Relaxed crystal structures

CsAl3 (I-4m2), relaxed in r2SCAN:
{"group": "I-4m2", "cell": {"a": 6.527, "c": 15.784}, "sites": [["Cs", "2a", 0, 0, 0], ["Cs", "4f", 0, 0.5, 0.1271], ["Al", "2b", 0, 0, 0.5], ["Al", "8i", 0.2159, 0, 0.221], ["Al", "8i", 0.3052, 0, 0.3864]]}

CsIn3 (I-4m2), relaxed in r2SCAN:
{"group": "I-4m2", "cell": {"a": 7.128, "c": 16.92}, "sites": [["Cs", "2a", 0, 0, 0], ["Cs", "4f", 0, 0.5, 0.1271], ["In", "2b", 0, 0, 0.5], ["In", "8i", 0.2067, 0, 0.2211], ["In", "8i", 0.3035, 0, 0.3911]]}

Rb3Ga5Al4 (I-4m2), relaxed in r2SCAN:
{"group": "I-4m2", "cell": {"a": 6.341, "c": 15.173}, "sites": [["Rb", "2a", 0, 0, 0], ["Rb", "4f", 0, 0.5, 0.1293], ["Ga", "2b", 0, 0, 0.5], ["Ga", "8i", 0.2091, 0, 0.2204], ["Al", "8i", 0.2999, 0, 0.3875]]}

LiB3 (I-4m2), relaxed in r2SCAN:
{"group": "I-4m2", "cell": {"a": 4.296, "c": 10.119}, "sites": [["Li", "2a", 0, 0, 0], ["Li", "4f", 0, 0.5, 0.113], ["B", "2b", 0, 0, 0.5], ["B", "8i", 0.2078, 0, 0.2184], ["B", "8i", 0.3121, 0, 0.3895]]}

K3Ga4Al5 (I-4m2), relaxed in r2SCAN:
{"group": "I-4m2", "cell": {"a": 6.327, "c": 14.87}, "sites": [["K", "2a", 0, 0, 0], ["K", "4f", 0, 0.5, 0.124], ["Al", "2b", 0, 0, 0.5], ["Al", "8i", 0.2109, 0, 0.2195], ["Ga", "8i", 0.308, 0, 0.3918]]}

NaGa3 (I-4m2), relaxed in r2SCAN:
{"group": "I-4m2", "cell": {"a": 6.178, "c": 14.17}, "sites": [["Na", "2a", 0, 0, 0], ["Na", "4f", 0, 0.5, 0.1154], ["Ga", "2b", 0, 0, 0.5], ["Ga", "8i", 0.2027, 0, 0.2177], ["Ga", "8i", 0.305, 0, 0.3941]]}
